Relaxed structures: V3Cr3Sb2

Hydrostatic pressure was applied to V3Cr3Sb2. The atoms and the lattice relaxed at each pressure.

V3Cr3Sb2 (R32), relaxed in MS-PBEl (VASP):
{"group": "R32", "cell": {"a": 6.807, "c": 8.36}, "sites": [["Cr", "9e", 0, 0.744, 0.5], ["Sb", "6c", 0, 0, 0.2584], ["V", "9d", 0, 0.2427, 0]]}

V3Cr3Sb2 (R32), at 5 GPa, relaxed in r2SCAN (VASP):
{"group": "R32", "cell": {"a": 6.761, "c": 8.296}, "sites": [["Cr", "9e", 0, 0.7453, 0.5], ["Sb", "6c", 0, 0, 0.2565], ["V", "9d", 0, 0.245, 0]]}

V3Cr3Sb2 (R32), at 5 GPa, relaxed in PBEsol (VASP):
{"group": "R32", "cell": {"a": 6.725, "c": 8.243}, "sites": [["Cr", "9e", 0, 0.7461, 0.5], ["Sb", "6c", 0, 0, 0.2554], ["V", "9d", 0, 0.2462, 0]]}

V3Cr3Sb2 (R32), at 5 GPa, relaxed in MS-PBEl (VASP):
{"group": "R32", "cell": {"a": 6.753, "c": 8.301}, "sites": [["Cr", "9e", 0, 0.7441, 0.5], ["Sb", "6c", 0, 0, 0.2586], ["V", "9d", 0, 0.2422, 0]]}

V3Cr3Sb2 (R32), at 10 GPa, relaxed in r2SCAN (VASP):
{"group": "R32", "cell": {"a": 6.714, "c": 8.238}, "sites": [["Cr", "9e", 0, 0.7455, 0.5], ["Sb", "6c", 0, 0, 0.2563], ["V", "9d", 0, 0.2453, 0]]}

V3Cr3Sb2 (R32), at 10 GPa, relaxed in PBEsol (VASP):
{"group": "R32", "cell": {"a": 6.678, "c": 8.186}, "sites": [["Cr", "9e", 0, 0.7463, 0.5], ["Sb", "6c", 0, 0, 0.2553], ["V", "9d", 0, 0.2464, 0]]}

V3Cr3Sb2 (R32), at 10 GPa, relaxed in MS-PBEl (VASP):
{"group": "R32", "cell": {"a": 6.707, "c": 8.246}, "sites": [["Cr", "9e", 0, 0.7444, 0.5], ["Sb", "6c", 0, 0, 0.2584], ["V", "9d", 0, 0.2423, 0]]}

V3Cr3Sb2 (R32), at 20 GPa, relaxed in r2SCAN (VASP):
{"group": "R32", "cell": {"a": 6.632, "c": 8.136}, "sites": [["Cr", "9e", 0, 0.746, 0.5], ["Sb", "6c", 0, 0, 0.2559], ["V", "9d", 0, 0.2458, 0]]}

V3Cr3Sb2 (R32), at 20 GPa, relaxed in PBEsol (VASP):
{"group": "R32", "cell": {"a": 6.597, "c": 8.086}, "sites": [["Cr", "9e", 0, 0.7467, 0.5], ["Sb", "6c", 0, 0, 0.255], ["V", "9d", 0, 0.2467, 0]]}

V3Cr3Sb2 (R32), at 20 GPa, relaxed in MS-PBEl (VASP):
{"group": "R32", "cell": {"a": 6.623, "c": 8.146}, "sites": [["Cr", "9e", 0, 0.7451, 0.5], ["Sb", "6c", 0, 0, 0.2577], ["V", "9d", 0, 0.2433, 0]]}
